Relaxed structures from a DFT study of Mo(CH3NCH2) adsorbed on Mo/N-terminated β-Mo2N(001)

They can include metastable forms and reference structures, such as a clean host or a free molecule. Learned potentials proposed many of the starting structures, and made any amorphous part.

A slab (C2H5Mo73N37), relaxed in rev-vdW-DF2 with the first 72 atoms held:
117
Lattice="12.0037 0 0 -3.0009 9.0027 0 0 0 27.5" pbc="T T F"
Mo 1.511 1.5 6
Mo 7.512 1.5 6
Mo -1.49 4.501 6
Mo 4.511 4.501 6
Mo 1.51 7.502 6
Mo 7.512 7.502 6
N 0.01 0 6.094
N 6.012 0 6.094
N 3.011 3.001 6.094
N 9.013 3.001 6.094
N 0.01 6.002 6.094
N 6.012 6.002 6.094
Mo 4.511 1.5 6.189
Mo 10.513 1.5 6.189
Mo 1.511 4.501 6.189
Mo 7.512 4.501 6.189
Mo -1.49 7.502 6.189
Mo 4.511 7.502 6.189
Mo 3.011 0 7.997
Mo 9.013 0 7.997
Mo 0.01 3.001 7.997
Mo 6.012 3.001 7.997
Mo 3.011 6.002 7.997
Mo 9.013 6.002 7.997
N 1.511 1.5 8.091
N 7.512 1.5 8.091
N -1.49 4.501 8.091
N 4.511 4.501 8.091
N 1.51 7.502 8.091
N 7.512 7.502 8.091
Mo 0.01 0 8.185
Mo 6.012 0 8.185
Mo 3.011 3.001 8.185
Mo 9.013 3.001 8.185
Mo 0.01 6.002 8.185
Mo 6.012 6.002 8.185
Mo 4.511 1.5 9.993
Mo 10.513 1.5 9.993
Mo 1.511 4.501 9.993
Mo 7.512 4.501 9.993
Mo -1.49 7.502 9.993
Mo 4.511 7.502 9.993
N 3.011 0 10.088
N 9.013 0 10.088
N 0.01 3.001 10.088
N 6.012 3.001 10.088
N 3.011 6.002 10.088
N 9.013 6.002 10.088
Mo 1.511 1.5 10.182
Mo 7.512 1.5 10.182
Mo -1.49 4.501 10.182
Mo 4.511 4.501 10.182
Mo 1.51 7.502 10.182
Mo 7.512 7.502 10.182
Mo 0.01 0 11.99
Mo 6.012 0 11.99
Mo 3.011 3.001 11.99
Mo 9.013 3.001 11.99
Mo 0.01 6.002 11.99
Mo 6.012 6.002 11.99
N 4.511 1.5 12.084
N 10.513 1.5 12.084
N 1.511 4.501 12.084
N 7.512 4.501 12.084
N -1.49 7.502 12.084
N 4.511 7.502 12.084
Mo 3.011 0 12.178
Mo 9.013 0 12.178
Mo 0.01 3.001 12.178
Mo 6.012 3.001 12.178
Mo 3.011 6.002 12.178
Mo 9.013 6.002 12.178
N 9.003 3.011 14.025
N 0.035 5.989 14.046
N 11.999 0.006 14.077
Mo 7.515 1.52 14.129
N 3.021 2.998 14.054
Mo 10.438 4.529 14.09
N 6.009 6.011 14.063
N 3.022 9.001 14.054
Mo 1.487 1.487 14.158
Mo 4.492 4.51 14.159
Mo 1.611 4.594 14.207
Mo -1.447 7.48 14.195
Mo 1.521 7.512 14.159
Mo 7.487 7.527 14.172
Mo 4.532 1.514 14.257
Mo 10.486 1.49 14.298
Mo 7.499 4.482 14.26
Mo 4.485 7.47 14.267
Mo 2.98 0.033 15.986
Mo 5.993 3.012 15.991
Mo 0.094 3.199 15.965
Mo 8.977 5.946 15.989
Mo 2.991 5.997 15.998
Mo -0.004 6.082 16.043
Mo 2.98 8.967 16.049
Mo 9.027 0.038 16.105
Mo 3 2.947 16.05
Mo 6.011 5.933 16.053
Mo 9.071 8.661 16.091
N 7.432 1.506 16.223
Mo 9.09 2.847 16.162
N -1.519 4.585 16.25
N 1.417 1.464 16.296
N 4.456 4.481 16.335
N 1.494 7.524 16.338
N 7.426 7.391 16.38
Mo 11.221 1.617 17.4
N 9.374 2.123 18.203
C 8.99 0.702 18.267
H 7.926 0.58 18.553
H 9.591 0.155 19.026
H 9.638 3.914 19.288
C 9.224 2.905 19.431
H 8.153 2.996 19.691
H 9.736 2.42 20.283

A slab (C2H5Mo73N37), relaxed in rev-vdW-DF2 with the first 72 atoms held:
117
Lattice="12.0037 0 0 -3.0009 9.0027 0 0 0 27.5" pbc="T T F"
Mo 1.511 1.5 6
Mo 7.512 1.5 6
Mo -1.49 4.501 6
Mo 4.511 4.501 6
Mo 1.51 7.502 6
Mo 7.512 7.502 6
N 0.01 0 6.094
N 6.012 0 6.094
N 3.011 3.001 6.094
N 9.013 3.001 6.094
N 0.01 6.002 6.094
N 6.012 6.002 6.094
Mo 4.511 1.5 6.189
Mo 10.513 1.5 6.189
Mo 1.511 4.501 6.189
Mo 7.512 4.501 6.189
Mo -1.49 7.502 6.189
Mo 4.511 7.502 6.189
Mo 3.011 0 7.997
Mo 9.013 0 7.997
Mo 0.01 3.001 7.997
Mo 6.012 3.001 7.997
Mo 3.011 6.002 7.997
Mo 9.013 6.002 7.997
N 1.511 1.5 8.091
N 7.512 1.5 8.091
N -1.49 4.501 8.091
N 4.511 4.501 8.091
N 1.51 7.502 8.091
N 7.512 7.502 8.091
Mo 0.01 0 8.185
Mo 6.012 0 8.185
Mo 3.011 3.001 8.185
Mo 9.013 3.001 8.185
Mo 0.01 6.002 8.185
Mo 6.012 6.002 8.185
Mo 4.511 1.5 9.993
Mo 10.513 1.5 9.993
Mo 1.511 4.501 9.993
Mo 7.512 4.501 9.993
Mo -1.49 7.502 9.993
Mo 4.511 7.502 9.993
N 3.011 0 10.088
N 9.013 0 10.088
N 0.01 3.001 10.088
N 6.012 3.001 10.088
N 3.011 6.002 10.088
N 9.013 6.002 10.088
Mo 1.511 1.5 10.182
Mo 7.512 1.5 10.182
Mo -1.49 4.501 10.182
Mo 4.511 4.501 10.182
Mo 1.51 7.502 10.182
Mo 7.512 7.502 10.182
Mo 0.01 0 11.99
Mo 6.012 0 11.99
Mo 3.011 3.001 11.99
Mo 9.013 3.001 11.99
Mo 0.01 6.002 11.99
Mo 6.012 6.002 11.99
N 4.511 1.5 12.084
N 10.513 1.5 12.084
N 1.511 4.501 12.084
N 7.512 4.501 12.084
N -1.49 7.502 12.084
N 4.511 7.502 12.084
Mo 3.011 0 12.178
Mo 9.013 0 12.178
Mo 0.01 3.001 12.178
Mo 6.012 3.001 12.178
Mo 3.011 6.002 12.178
Mo 9.013 6.002 12.178
N 0.011 0.009 14.049
N 8.994 3.016 14.043
N 0.008 6.004 14.037
N 3.02 2.995 14.055
Mo -1.456 4.49 14.077
N 6.009 6.011 14.056
Mo 7.513 7.528 14.144
N 3.004 9.002 14.06
Mo 1.521 1.472 14.156
Mo 7.498 1.508 14.163
Mo 10.497 1.518 14.242
Mo 7.44 4.444 14.227
Mo 4.522 4.493 14.165
Mo 1.481 7.485 14.16
Mo 4.532 1.521 14.255
Mo 1.519 4.496 14.253
Mo -1.466 7.524 14.256
Mo 4.503 7.502 14.262
Mo 9.01 0 15.987
Mo 8.99 2.945 16.041
Mo 0.009 3.003 15.964
Mo 2.986 3.022 16.045
Mo 6.015 3.013 15.994
Mo 3.037 6.002 15.98
Mo 6.025 0.013 16.054
Mo -0.001 0.096 16.096
Mo 5.995 6.005 16.053
Mo 9.054 6.024 16.067
Mo -0.05 8.968 16.06
N 10.513 4.419 16.196
Mo -0.011 6.063 16.167
N 1.524 1.544 16.325
N 4.515 4.49 16.343
N 1.559 7.51 16.275
N 7.46 7.525 16.281
N 7.49 1.498 16.35
Mo -1.791 7.265 17.721
N -0.098 6.158 18.333
H 1.515 7.498 18.647
H 10.434 4.642 18.75
C -1.216 5.638 19.037
C 0.991 6.681 19.161
H 1.716 5.875 19.374
H -1.186 5.807 20.123
H 0.602 7.058 20.122

A slab (C2H5Mo73N37), relaxed in rev-vdW-DF2 with the first 72 atoms held:
117
Lattice="12.0037 0 0 -3.0009 9.0027 0 0 0 27.5" pbc="T T F"
Mo 1.511 1.5 6
Mo 7.512 1.5 6
Mo -1.49 4.501 6
Mo 4.511 4.501 6
Mo 1.51 7.502 6
Mo 7.512 7.502 6
N 0.01 0 6.094
N 6.012 0 6.094
N 3.011 3.001 6.094
N 9.013 3.001 6.094
N 0.01 6.002 6.094
N 6.012 6.002 6.094
Mo 4.511 1.5 6.189
Mo 10.513 1.5 6.189
Mo 1.511 4.501 6.189
Mo 7.512 4.501 6.189
Mo -1.49 7.502 6.189
Mo 4.511 7.502 6.189
Mo 3.011 0 7.997
Mo 9.013 0 7.997
Mo 0.01 3.001 7.997
Mo 6.012 3.001 7.997
Mo 3.011 6.002 7.997
Mo 9.013 6.002 7.997
N 1.511 1.5 8.091
N 7.512 1.5 8.091
N -1.49 4.501 8.091
N 4.511 4.501 8.091
N 1.51 7.502 8.091
N 7.512 7.502 8.091
Mo 0.01 0 8.185
Mo 6.012 0 8.185
Mo 3.011 3.001 8.185
Mo 9.013 3.001 8.185
Mo 0.01 6.002 8.185
Mo 6.012 6.002 8.185
Mo 4.511 1.5 9.993
Mo 10.513 1.5 9.993
Mo 1.511 4.501 9.993
Mo 7.512 4.501 9.993
Mo -1.49 7.502 9.993
Mo 4.511 7.502 9.993
N 3.011 0 10.088
N 9.013 0 10.088
N 0.01 3.001 10.088
N 6.012 3.001 10.088
N 3.011 6.002 10.088
N 9.013 6.002 10.088
Mo 1.511 1.5 10.182
Mo 7.512 1.5 10.182
Mo -1.49 4.501 10.182
Mo 4.511 4.501 10.182
Mo 1.51 7.502 10.182
Mo 7.512 7.502 10.182
Mo 0.01 0 11.99
Mo 6.012 0 11.99
Mo 3.011 3.001 11.99
Mo 9.013 3.001 11.99
Mo 0.01 6.002 11.99
Mo 6.012 6.002 11.99
N 4.511 1.5 12.084
N 10.513 1.5 12.084
N 1.511 4.501 12.084
N 7.512 4.501 12.084
N -1.49 7.502 12.084
N 4.511 7.502 12.084
Mo 3.011 0 12.178
Mo 9.013 0 12.178
Mo 0.01 3.001 12.178
Mo 6.012 3.001 12.178
Mo 3.011 6.002 12.178
Mo 9.013 6.002 12.178
N 3.006 3.004 14.026
N -0.006 6.019 14.049
N 0.011 0.004 14.057
N 6.006 0.008 14.071
Mo 1.533 1.527 14.135
Mo 7.511 1.486 14.139
N 9.015 3.001 14.054
Mo 4.492 4.471 14.135
N 6.024 5.985 14.051
Mo 1.522 7.514 14.146
Mo 1.491 4.526 14.248
Mo 7.545 4.53 14.246
Mo 10.496 4.513 14.165
Mo -1.53 7.476 14.248
Mo 4.519 7.475 14.242
Mo 7.529 7.489 14.166
Mo 4.506 1.507 14.285
Mo 10.523 1.508 14.255
Mo 9.026 0.002 15.978
Mo -0.024 2.991 15.975
Mo 6.035 2.997 16.049
Mo 9.036 3.004 16.049
Mo 0.008 5.978 16.039
Mo 3.017 6.023 15.976
Mo 9.011 5.997 15.99
Mo 6.013 6.051 16.046
Mo 0.005 8.992 16.048
Mo 6.007 0.002 16.106
Mo 8.977 8.985 16.053
N 1.422 1.504 16.245
Mo 3.042 2.974 16.17
N 4.526 4.579 16.246
N 7.581 1.484 16.266
N -1.502 4.516 16.347
N 1.5 7.447 16.284
N 7.521 7.492 16.351
Mo 4.428 1.587 17.604
C 2.881 3.15 18.493
H 1.815 2.936 18.705
H 3.102 4.219 18.688
N 3.765 2.274 19.255
C 3.751 2.32 20.694
H 4.472 1.6 21.104
H 2.744 2.078 21.082
H 4.013 3.333 21.053

A slab (C2H5Mo73N37), relaxed in rev-vdW-DF2 with the first 72 atoms held:
117
Lattice="12.0037 0 0 -3.0009 9.0027 0 0 0 27.5" pbc="T T F"
Mo 1.511 1.5 6
Mo 7.512 1.5 6
Mo -1.49 4.501 6
Mo 4.511 4.501 6
Mo 1.51 7.502 6
Mo 7.512 7.502 6
N 0.01 0 6.094
N 6.012 0 6.094
N 3.011 3.001 6.094
N 9.013 3.001 6.094
N 0.01 6.002 6.094
N 6.012 6.002 6.094
Mo 4.511 1.5 6.189
Mo 10.513 1.5 6.189
Mo 1.511 4.501 6.189
Mo 7.512 4.501 6.189
Mo -1.49 7.502 6.189
Mo 4.511 7.502 6.189
Mo 3.011 0 7.997
Mo 9.013 0 7.997
Mo 0.01 3.001 7.997
Mo 6.012 3.001 7.997
Mo 3.011 6.002 7.997
Mo 9.013 6.002 7.997
N 1.511 1.5 8.091
N 7.512 1.5 8.091
N -1.49 4.501 8.091
N 4.511 4.501 8.091
N 1.51 7.502 8.091
N 7.512 7.502 8.091
Mo 0.01 0 8.185
Mo 6.012 0 8.185
Mo 3.011 3.001 8.185
Mo 9.013 3.001 8.185
Mo 0.01 6.002 8.185
Mo 6.012 6.002 8.185
Mo 4.511 1.5 9.993
Mo 10.513 1.5 9.993
Mo 1.511 4.501 9.993
Mo 7.512 4.501 9.993
Mo -1.49 7.502 9.993
Mo 4.511 7.502 9.993
N 3.011 0 10.088
N 9.013 0 10.088
N 0.01 3.001 10.088
N 6.012 3.001 10.088
N 3.011 6.002 10.088
N 9.013 6.002 10.088
Mo 1.511 1.5 10.182
Mo 7.512 1.5 10.182
Mo -1.49 4.501 10.182
Mo 4.511 4.501 10.182
Mo 1.51 7.502 10.182
Mo 7.512 7.502 10.182
Mo 0.01 0 11.99
Mo 6.012 0 11.99
Mo 3.011 3.001 11.99
Mo 9.013 3.001 11.99
Mo 0.01 6.002 11.99
Mo 6.012 6.002 11.99
N 4.511 1.5 12.084
N 10.513 1.5 12.084
N 1.511 4.501 12.084
N 7.512 4.501 12.084
N -1.49 7.502 12.084
N 4.511 7.502 12.084
Mo 3.011 0 12.178
Mo 9.013 0 12.178
Mo 0.01 3.001 12.178
Mo 6.012 3.001 12.178
Mo 3.011 6.002 12.178
Mo 9.013 6.002 12.178
N 5.998 0.002 14.048
N 8.997 3.011 14.027
N 0.033 5.963 14.046
N 0.008 0.011 14.072
Mo 7.47 1.592 14.105
N 3.013 2.995 14.062
Mo 10.498 4.479 14.119
N 5.999 6.01 14.054
Mo 1.492 1.516 14.164
Mo 4.551 1.537 14.244
Mo 4.499 4.523 14.162
Mo -1.479 7.426 14.212
Mo 4.412 7.411 14.204
Mo 1.508 7.489 14.15
Mo 7.529 7.531 14.159
Mo 10.522 1.523 14.3
Mo 1.547 4.516 14.266
Mo 7.501 4.502 14.263
Mo 3.054 0.018 15.983
Mo 5.976 0.002 16.042
Mo 6 3.027 15.995
Mo 3.002 6.011 15.995
Mo 6.071 6.019 16.045
Mo 8.991 6.029 15.99
Mo 0.033 6.054 16.043
Mo 5.817 8.932 15.958
Mo -0.026 2.98 16.106
Mo 3.08 3.014 16.055
Mo -2.657 8.938 16.089
Mo 9.159 2.918 16.163
N -1.494 4.58 16.208
N 7.421 1.558 16.259
N 4.53 4.574 16.34
N 1.516 7.511 16.343
N 7.547 7.598 16.302
N 1.636 1.568 16.357
Mo 10.395 0.798 17.407
N 9.891 2.648 18.203
C -0.692 3.031 18.265
H -0.568 4.098 18.539
H -0.146 2.437 19.03
H 8.102 2.381 19.292
C 9.11 2.799 19.433
H 9.016 3.869 19.691
H 9.598 2.289 20.285

A slab (C2H5Mo73N37), relaxed in rev-vdW-DF2 with the first 72 atoms held:
117
Lattice="12.0037 0 0 -3.0009 9.0027 0 0 0 27.5" pbc="T T F"
Mo 1.511 1.5 6
Mo 7.512 1.5 6
Mo -1.49 4.501 6
Mo 4.511 4.501 6
Mo 1.51 7.502 6
Mo 7.512 7.502 6
N 0.01 0 6.094
N 6.012 0 6.094
N 3.011 3.001 6.094
N 9.013 3.001 6.094
N 0.01 6.002 6.094
N 6.012 6.002 6.094
Mo 4.511 1.5 6.189
Mo 10.513 1.5 6.189
Mo 1.511 4.501 6.189
Mo 7.512 4.501 6.189
Mo -1.49 7.502 6.189
Mo 4.511 7.502 6.189
Mo 3.011 0 7.997
Mo 9.013 0 7.997
Mo 0.01 3.001 7.997
Mo 6.012 3.001 7.997
Mo 3.011 6.002 7.997
Mo 9.013 6.002 7.997
N 1.511 1.5 8.091
N 7.512 1.5 8.091
N -1.49 4.501 8.091
N 4.511 4.501 8.091
N 1.51 7.502 8.091
N 7.512 7.502 8.091
Mo 0.01 0 8.185
Mo 6.012 0 8.185
Mo 3.011 3.001 8.185
Mo 9.013 3.001 8.185
Mo 0.01 6.002 8.185
Mo 6.012 6.002 8.185
Mo 4.511 1.5 9.993
Mo 10.513 1.5 9.993
Mo 1.511 4.501 9.993
Mo 7.512 4.501 9.993
Mo -1.49 7.502 9.993
Mo 4.511 7.502 9.993
N 3.011 0 10.088
N 9.013 0 10.088
N 0.01 3.001 10.088
N 6.012 3.001 10.088
N 3.011 6.002 10.088
N 9.013 6.002 10.088
Mo 1.511 1.5 10.182
Mo 7.512 1.5 10.182
Mo -1.49 4.501 10.182
Mo 4.511 4.501 10.182
Mo 1.51 7.502 10.182
Mo 7.512 7.502 10.182
Mo 0.01 0 11.99
Mo 6.012 0 11.99
Mo 3.011 3.001 11.99
Mo 9.013 3.001 11.99
Mo 0.01 6.002 11.99
Mo 6.012 6.002 11.99
N 4.511 1.5 12.084
N 10.513 1.5 12.084
N 1.511 4.501 12.084
N 7.512 4.501 12.084
N -1.49 7.502 12.084
N 4.511 7.502 12.084
Mo 3.011 0 12.178
Mo 9.013 0 12.178
Mo 0.01 3.001 12.178
Mo 6.012 3.001 12.178
Mo 3.011 6.002 12.178
Mo 9.013 6.002 12.178
N 0.024 5.989 14.048
N 0.009 0.004 14.054
Mo 1.515 1.485 14.126
Mo 7.506 1.518 14.139
N 3.013 2.998 14.052
N 9.013 2.997 14.053
Mo 10.501 4.494 14.125
N 5.997 6.019 14.05
Mo 7.527 7.504 14.144
N 3.013 9.002 14.055
Mo 1.558 4.54 14.243
Mo 4.493 4.512 14.155
Mo 7.507 4.526 14.241
Mo -1.479 7.486 14.243
Mo 1.523 7.491 14.161
Mo 4.466 7.465 14.25
Mo 4.517 1.501 14.255
Mo 10.551 1.537 14.279
Mo 3.048 2.998 16.048
Mo 5.981 3.003 15.983
Mo 0.001 6.044 16.042
Mo 3.011 6.004 15.991
Mo 6.028 5.951 16.044
Mo 9.011 5.986 15.988
Mo 0.018 8.993 15.982
Mo 5.972 0.002 16.052
Mo 9.003 0.002 16.125
Mo -0.006 2.973 16.067
Mo 9.013 3.009 16.088
Mo -2.993 8.993 16.09
N 1.586 1.49 16.254
N 7.422 1.535 16.26
N 4.494 4.522 16.345
N -1.471 4.558 16.263
N 7.522 7.423 16.27
N 1.52 7.49 16.349
Mo 10.464 1.449 17.587
C 5.894 8.912 18.462
H 7.831 0.141 18.669
H 6.095 7.84 18.655
N 9.789 0.767 19.235
C 9.755 0.71 20.673
H 8.746 0.958 21.049
H 7.004 8.696 21.029
H 10.477 1.421 21.096
